Relaxed structures from a DFT study of a free-standing (010) film of 6 cation layers cut from monoclinic (P21/c) ZrO2; with 2 H2O taken up on each face per 27 Å² cell

They can include metastable forms, forms that only their symmetry keeps from distorting, and reference structures, such as a clean host or a free molecule. Many lattices were held, and may come from another functional. Learned potentials proposed many of the starting structures, and made any amorphous part.

A film (8 H, 28 O and 12 Zr atoms), relaxed in r2SCAN+rVV10:
48
Lattice="5.1297 0 0 0.84 5.2242 0 0 0 31.7" pbc="T T F"
H 0.889 0.65 6.98
O 0.446 0.78 7.824
H 4.002 2.052 7.926
H 3.864 0.242 8.01
O 3.285 2.566 8.333
H 1.297 4.159 8.286
O 3.05 0.011 8.5
O 0.921 3.45 8.836
Zr 1.722 1.513 9.35
Zr 4.255 3.71 9.912
O 5.069 1.746 10.437
O 2.272 0.086 10.899
O 2.723 2.689 10.997
O 5.437 4.358 11.469
Zr 3.906 1.088 12.025
Zr 2.081 4.125 12.486
O 0.516 0.856 13.087
O 3.245 2.505 13.518
O 3.657 5.12 13.608
O 0.948 3.465 14.066
Zr 1.673 1.51 14.66
Zr 4.311 3.7 15.093
O 5.039 1.748 15.699
O 2.32 0.093 16.14
O 2.741 2.705 16.23
O 5.459 4.361 16.67
Zr 3.893 1.085 17.275
Zr 2.09 4.119 17.711
O 0.524 0.847 18.313
O 3.241 2.501 18.762
O 3.664 5.113 18.845
O 0.938 3.46 19.282
Zr 1.665 1.509 19.884
Zr 4.315 3.698 20.338
O 5.043 1.748 20.928
O 2.299 0.087 21.365
O 2.731 2.702 21.483
O 5.466 4.351 21.911
Zr 3.842 1.073 22.445
Zr 2.095 4.089 23.037
O 0.401 0.715 23.62
O 3.501 2.608 23.935
O 3.637 5.222 24.036
H 0.833 1.456 24.102
O 1.001 3.128 24.437
H 5.158 3.088 24.373
H 4.243 4.728 24.596
H 3.113 2.204 24.72

A film (8 H, 28 O and 12 Zr atoms), relaxed in r2SCAN+rVV10:
48
Lattice="5.1297 0 0 0.84 5.2242 0 0 0 32.5" pbc="T T F"
H 0.852 0.647 7.005
O 0.406 0.778 7.847
H 3.956 2.057 7.945
H 3.826 0.244 8.036
H 1.254 4.157 8.309
O 3.241 2.569 8.356
O 3.011 0.013 8.525
O 0.877 3.449 8.857
Zr 1.68 1.513 9.374
Zr 4.213 3.71 9.935
O 5.027 1.747 10.461
O 2.23 0.085 10.923
O 2.681 2.688 11.021
O 5.396 4.358 11.492
Zr 3.864 1.087 12.047
Zr 2.039 4.123 12.511
O 0.473 0.854 13.111
O 3.202 2.503 13.542
O 3.614 5.118 13.632
O 0.905 3.464 14.09
Zr 1.63 1.508 14.685
Zr 4.269 3.699 15.116
O 4.996 1.747 15.724
O 2.278 0.092 16.164
O 2.699 2.704 16.254
O 5.415 4.36 16.696
Zr 3.849 1.085 17.302
Zr 2.048 4.118 17.735
O 0.484 0.848 18.334
O 3.195 2.503 18.788
O 3.62 5.112 18.871
O 0.896 3.461 19.31
Zr 1.614 1.509 19.911
Zr 4.273 3.694 20.363
O 4.98 1.743 20.938
O 2.256 0.079 21.389
O 2.69 2.712 21.51
O 5.45 4.358 21.939
Zr 3.787 1.063 22.487
Zr 2.053 4.105 23.055
O 0.455 0.857 23.577
O 3.178 2.456 23.93
O 3.707 5.019 24.029
H 0.742 1.598 24.142
H 4.386 4.357 24.301
O 0.781 3.463 24.598
H 3.124 2.162 24.841
H 1.043 3.686 25.495

A film (8 H, 28 O and 12 Zr atoms), relaxed in r2SCAN+rVV10:
48
Lattice="5.1297 0 0 0.84 5.2242 0 0 0 31.1" pbc="T T F"
H 3.262 0.013 6.995
H 3.03 3.084 7.054
H 4.816 1.312 7.21
O 0.494 0.77 7.255
O 3.331 2.432 7.695
H 1.17 4.283 7.693
O 3.718 5.098 7.864
O 0.903 3.458 8.164
Zr 1.68 1.494 8.726
Zr 4.282 3.685 9.31
O 5.062 1.776 9.85
O 2.3 0.1 10.278
O 2.728 2.704 10.39
O 5.455 4.385 10.835
Zr 3.889 1.103 11.419
Zr 2.085 4.142 11.868
O 0.514 0.87 12.474
O 3.241 2.523 12.91
O 3.657 5.137 12.991
O 0.94 3.483 13.441
Zr 1.665 1.533 14.043
Zr 4.309 3.724 14.48
O 5.037 1.777 15.089
O 2.317 0.119 15.523
O 2.737 2.731 15.617
O 5.457 4.389 16.052
Zr 3.887 1.113 16.662
Zr 2.086 4.146 17.096
O 0.519 0.873 17.699
O 3.237 2.526 18.149
O 3.66 5.138 18.229
O 0.933 3.486 18.666
Zr 1.66 1.535 19.268
Zr 4.311 3.725 19.724
O 5.04 1.775 20.315
O 2.295 0.111 20.749
O 2.727 2.727 20.869
O 5.463 4.376 21.295
Zr 3.838 1.096 21.829
Zr 2.09 4.11 22.423
O 0.397 0.736 23.005
O 3.495 2.627 23.321
O 2.794 0.017 23.419
H 0.829 1.477 23.487
O 0.994 3.148 23.82
H 5.151 3.107 23.756
H 4.242 4.746 23.976
H 3.107 2.22 24.105
